Relaxed surfaces of SiGeS4 (P-4m2)

Miller indices refer to the conventional cell with roughly a = 3.4 Å, c = 11.1 Å. A slab's termination, or an adsorbate's site, needn't be the most stable one. Unless it was free, the lattice is the bulk crystal's, which may come from another functional.

A (001) slab (1 Ge, 4 S and 1 Si atoms), relaxed in r2SCAN+rVV10 with the first 2 atoms held:
6
Lattice="3.4164 0 0 0 3.4164 0 0 0 22.1818" pbc="T T F"
S 0 1.708 9.796
S 1.708 0 12.58
S 1.708 0 6.952
Ge 1.708 1.708 8.374
Si 0 0 13.905
S 0 1.708 15.23

A (112) slab (12 Ge, 48 S and 12 Si atoms), relaxed in r2SCAN+rVV10:
72
Lattice="9.663 0 0 0 12.0749 0 0 0 27.1836" pbc="T T F"
S 1.574 4.012 7.31
Ge 9.003 4.502 7.256
S 2.641 10.171 7.386
S 8.405 10.253 7.412
S 5.427 5.335 7.482
Si 0.621 10.687 8.092
S 3.965 6.53 8.246
S 8.613 6.655 8.311
S 6.226 0.7 8.368
S 1.206 0.593 8.737
Ge 2.604 4.903 9.021
Si 7.172 11.195 9.085
Ge 6.984 5.482 9.152
Si 2.652 11.221 9.279
S 8.239 3.507 9.475
S 3.885 3.213 9.741
S 6.001 9.389 9.663
S 1.204 9.505 9.918
S 1.357 5.854 10.611
S 8.417 11.809 10.809
S 3.867 11.879 10.826
S 5.951 6.036 11.029
Ge 0.005 4.185 11.165
Si 4.923 10.073 11.357
Ge 4.896 4.107 11.482
Si 9.56 10.195 11.539
S 1.145 2.368 11.8
S 6.237 2.363 11.92
S 3.593 8.46 11.918
S 8.427 8.433 11.986
S 8.6 4.955 12.957
S 6.028 10.854 13.02
S 3.586 4.886 13.131
S 1.241 10.9 13.073
Ge 2.284 3.138 13.592
Ge 7.456 3.138 13.592
Si 2.432 9.175 13.592
Si 7.216 9.175 13.592
S 3.586 1.389 14.053
S 1.241 7.45 14.111
S 8.6 1.32 14.227
S 6.028 7.496 14.164
S 8.427 9.917 15.198
S 6.237 3.913 15.264
S 3.593 9.89 15.265
S 1.145 3.908 15.383
Si 9.56 8.155 15.645
Ge 4.896 2.168 15.701
Si 4.923 8.277 15.827
Ge 0.005 2.09 16.019
S 5.951 0.239 16.155
S 3.867 6.471 16.358
S 8.417 6.541 16.375
S 1.357 0.421 16.573
S 1.204 8.845 17.266
S 3.885 3.063 17.443
S 6.001 8.961 17.52
S 8.239 2.768 17.709
Si 2.652 7.129 17.905
Ge 6.984 0.793 18.032
Si 7.172 7.155 18.098
Ge 2.604 1.372 18.163
S 1.206 5.683 18.446
S 6.226 5.575 18.816
S 8.613 11.695 18.873
S 3.965 11.82 18.938
Si 0.621 7.663 19.092
S 5.427 0.941 19.701
S 8.405 8.097 19.771
S 2.641 8.18 19.798
Ge 9.003 1.773 19.927
S 1.574 2.263 19.874

A (114) slab (14 Ge, 56 S and 14 Si atoms), relaxed in r2SCAN+rVV10 with the first 40 atoms held:
84
Lattice="9.663 0 0 0 14.6913 0 0 0 26.6899" pbc="T T F"
Si 2.416 6.747 10.615
Si 7.247 6.747 10.615
S 1.208 12.226 10.589
S 6.039 12.226 10.589
Ge 0 14.092 10.615
Ge 4.832 14.092 10.615
S 1.208 4.954 10.653
S 6.039 4.954 10.653
Si 0 5.158 12.435
Si 4.832 5.158 12.435
S 3.624 6.951 12.397
S 8.455 6.951 12.397
S 3.624 10.637 12.409
S 8.455 10.637 12.409
Ge 2.416 12.503 12.435
Ge 7.247 12.503 12.435
S 3.624 3.365 12.473
S 8.455 3.365 12.473
S 3.624 14.37 12.461
S 8.455 14.37 12.461
S 1.208 5.362 14.217
S 6.039 5.362 14.217
S 1.208 9.048 14.229
S 6.039 9.048 14.229
S 1.208 1.776 14.293
S 6.039 1.776 14.293
Si 2.416 3.569 14.255
Si 7.247 3.569 14.255
Ge 0 10.914 14.255
Ge 4.832 10.914 14.255
S 1.208 12.781 14.281
S 6.039 12.781 14.281
S 3.624 3.773 16.037
S 8.455 3.773 16.037
Si 0 1.98 16.074
Si 4.832 1.98 16.074
Ge 2.416 9.325 16.074
Ge 7.247 9.325 16.074
S 3.624 11.192 16.101
S 8.455 11.192 16.101
S 1.525 0.601 6.701
S 5.37 7.928 6.843
Ge 8.945 0.963 6.852
S 1.445 8.606 7.096
S 5.367 1.837 7.358
Si 3.487 8.364 7.91
S 8.185 9.885 8.176
S 8.607 2.761 8.434
S 3.898 2.669 8.492
Si 6.149 9.067 8.503
Ge 2.494 0.894 8.64
Si 9.654 8.333 8.726
S 4.268 10.197 8.709
S 3.78 13.76 8.723
S 8.243 14.076 8.724
S 8.43 6.533 8.791
Ge 6.988 1.405 8.942
S 3.522 6.447 8.868
S 1.26 1.23 10.482
S 1.229 8.58 10.516
S 6.106 8.498 10.577
S 5.95 1.331 10.875
S 8.36 7.39 15.822
S 3.691 0.226 16.114
S 8.471 0.15 16.17
S 3.684 7.505 16.221
S 1.106 2.267 17.823
Ge 9.403 7.328 17.754
S 6.015 2.195 17.899
Si 7.238 0.393 17.964
S 0.992 9.35 17.963
S 6.2 9.683 17.965
S 1.855 13.2 17.983
Ge 4.913 7.86 18.066
S 6.309 6.081 18.22
Si 3.733 14.34 18.186
S 1.366 5.981 18.271
S 5.771 13.534 18.516
Si 1.069 0.347 18.773
S 7.786 6.913 19.344
S 8.692 0.106 19.591
S 2.949 0.784 19.844
Ge 1.694 7.79 19.843
S 3.935 8.17 19.997

A (101) slab (5 Ge, 20 S and 5 Si atoms), relaxed in r2SCAN+rVV10 with the first 10 atoms held:
30
Lattice="3.4164 0 0 0 11.5815 0 0 0 29.411" pbc="T T F"
S 1.708 10.833 11.818
S 0 7.795 12.668
S 1.708 4.631 13.479
S 0 1.408 14.271
Ge 1.708 2.767 14.691
Si 0 8.558 14.691
S 1.708 9.825 15.082
S 0 6.788 15.932
S 1.708 3.623 16.743
S 0 0.4 17.536
S 1.708 7.437 7.061
S 1.708 10.41 7.249
S 0 4.252 7.367
Si 0 9.063 7.721
Ge 1.708 5.425 8.167
S 0 8.392 9.732
S 1.708 5.748 10.359
S 0 2.466 10.847
Ge 1.708 3.786 11.388
Si 0 9.566 11.474
Ge 1.708 1.751 17.949
Si 0 7.595 17.942
S 1.708 8.837 18.417
S 0 5.758 19.026
S 1.708 3.066 19.703
Si 0 6.177 21.119
Ge 1.708 2.553 21.844
S 1.708 7.316 21.792
S 0 4.379 22.326
S 0 1.233 22.547
